Relaxed structures: P3221 SiO2(10-10) on F-43m BN(110)

2 cells of SiO2(10-10) on 6 of BN(110), with [1-210] along [1-10]; the film is strained by +4.8% and +0.6% in the plane and −1.1% along its normal. The learned potential PET-MAD placed the film on the substrate, for up to three pairs of terminations. DFT then relaxed up to 6 Å on each side of the interface, with the rest of the substrate held and the rest of the film rigid, and the same atoms of each slab alone.

The strained slab of P3221 SiO2(10-10) alone (60 O and 30 Si atoms), relaxed in r2SCAN+rVV10:
90
Lattice="5.1061 0 0 0 10.8317 0 0 0 33.6" pbc="T T F"
O 0.176 5.415 6.598
O 2.068 10.719 6.71
O 1.011 8.065 7.057
Si 1.02 9.571 7.343
O 2.79 5.436 7.513
Si 1.286 4.896 7.724
O 4.687 10.302 7.654
Si 4.268 6.046 7.791
Si 3.195 0.008 7.888
O 1.615 3.353 8.139
O 3.78 7.483 8.435
O 3.338 1.441 8.602
O 2.194 9.659 8.773
O 0.228 5.401 8.9
Si 2.392 2.575 9.327
Si 2.721 8.156 9.431
O 1.273 1.654 10.03
O 1.564 7.234 10.07
O 3.191 3.519 10.42
O 3.549 8.809 10.645
O 4.49 0.333 11.185
O 4.521 5.762 11.254
Si 0.849 0.97 11.407
Si 0.906 6.428 11.354
Si 3.425 4.63 11.662
Si 3.425 10.046 11.662
O 1.964 5.298 11.888
O 1.964 10.713 11.888
O 0.754 2.173 12.467
O 0.754 7.589 12.467
O 3.958 3.985 13.044
O 3.958 9.401 13.044
Si 4.909 2.803 13.61
Si 4.909 8.218 13.61
O 3.959 1.621 14.178
O 3.959 7.037 14.178
O 0.754 3.434 14.751
O 0.754 8.85 14.751
O 1.963 0.308 15.334
O 1.963 5.724 15.334
Si 3.425 0.975 15.559
Si 3.425 6.391 15.559
Si 0.872 4.63 15.837
Si 0.872 10.046 15.837
O 4.517 5.298 16.063
O 4.517 10.713 16.063
O 3.307 2.173 16.642
O 3.307 7.589 16.642
O 1.405 3.985 17.219
O 1.405 9.401 17.219
Si 2.356 2.803 17.784
Si 2.356 8.218 17.784
O 1.406 1.621 18.353
O 1.406 7.037 18.353
O 3.307 3.434 18.926
O 3.307 8.85 18.926
O 4.516 0.308 19.509
O 4.516 5.724 19.509
Si 0.872 0.975 19.734
Si 0.872 6.391 19.734
Si 3.425 4.63 20.012
Si 3.425 10.046 20.012
O 1.964 5.298 20.238
O 1.964 10.713 20.238
O 0.754 2.173 20.817
O 0.754 7.589 20.817
O 3.952 3.974 21.394
O 3.952 9.39 21.394
Si 4.893 2.785 21.954
Si 4.893 8.201 21.954
O 3.954 1.591 22.518
O 3.954 7.006 22.518
O 0.718 3.383 23.128
O 0.718 8.799 23.128
O 2.128 0.11 23.715
O 2.128 5.526 23.715
Si 3.509 0.92 23.917
Si 3.509 6.336 23.917
Si 0.944 4.553 24.226
Si 0.944 9.969 24.226
O 4.688 5.38 24.452
O 4.688 10.796 24.452
O 3.235 2.133 24.972
O 3.235 7.549 24.972
O 1.361 3.818 25.61
O 1.361 9.234 25.61
Si 2.003 2.401 25.987
Si 2.003 7.816 25.987
O 1.492 1.419 27.012
O 1.492 6.835 27.012

The strained slab of P3221 SiO2(10-10) alone (60 O and 30 Si atoms), relaxed in r2SCAN+rVV10:
90
Lattice="5.1061 0 0 0 10.8317 0 0 0 34.56" pbc="T T F"
O 5.093 1.399 7.239
O 5.095 6.817 7.237
Si 0.634 2.485 8.066
Si 0.635 7.902 8.066
O 0.081 3.958 8.354
O 0.08 9.375 8.354
O 1.937 2.258 8.998
O 1.938 7.674 8.998
O 3.355 0.064 9.533
O 3.356 5.48 9.533
Si 4.742 4.691 9.728
Si 4.741 10.107 9.728
Si 2.195 1.043 10.056
Si 2.195 6.458 10.056
O 0.799 0.257 10.271
O 0.8 5.673 10.271
O 4.527 3.5 10.816
O 4.527 8.916 10.816
O 2.648 1.718 11.452
O 2.648 7.134 11.453
Si 3.596 2.913 11.997
Si 3.596 8.329 11.997
O 2.662 4.108 12.564
O 2.662 9.524 12.564
O 4.562 2.3 13.137
O 4.562 7.716 13.137
O 0.666 0.01 13.72
O 0.666 5.426 13.72
Si 2.127 4.759 13.945
Si 2.127 10.175 13.945
Si 4.681 1.104 14.223
Si 4.681 6.52 14.223
O 3.22 0.436 14.449
O 3.22 5.852 14.449
O 2.01 3.561 15.028
O 2.01 8.977 15.028
O 0.107 1.749 15.605
O 0.107 7.165 15.605
Si 1.058 2.931 16.17
Si 1.058 8.347 16.17
O 0.109 4.113 16.739
O 0.109 9.529 16.739
O 2.009 2.3 17.312
O 2.009 7.716 17.312
O 3.219 0.01 17.895
O 3.219 5.426 17.895
Si 4.681 4.759 18.12
Si 4.681 10.175 18.12
Si 2.128 1.104 18.398
Si 2.128 6.52 18.398
O 0.667 0.436 18.624
O 0.667 5.852 18.624
O 4.563 3.561 19.203
O 4.563 8.977 19.203
O 2.66 1.749 19.78
O 2.66 7.165 19.78
Si 3.612 2.931 20.345
Si 3.612 8.347 20.345
O 2.662 4.113 20.914
O 2.662 9.529 20.914
O 4.562 2.3 21.487
O 4.562 7.716 21.487
O 0.666 0.01 22.07
O 0.666 5.426 22.07
Si 2.127 4.759 22.295
Si 2.127 10.175 22.295
Si 4.68 1.109 22.573
Si 4.68 6.525 22.573
O 3.229 0.421 22.817
O 3.229 5.836 22.817
O 2.015 3.55 23.372
O 2.015 8.966 23.372
O 0.07 1.802 23.946
O 0.07 7.218 23.946
Si 1.044 2.954 24.52
Si 1.044 8.37 24.52
O 0.275 4.195 25.175
O 0.275 9.611 25.175
O 2.021 2.199 25.608
O 2.021 7.614 25.608
O 3.736 0.355 26.426
O 3.736 5.771 26.426
Si 2.287 0.912 26.473
Si 2.287 6.328 26.473
Si 4.898 4.579 26.727
Si 4.898 9.995 26.727
O 1.111 0.155 27.175
O 1.111 5.571 27.175
O 4.477 3.409 27.613
O 4.477 8.825 27.613
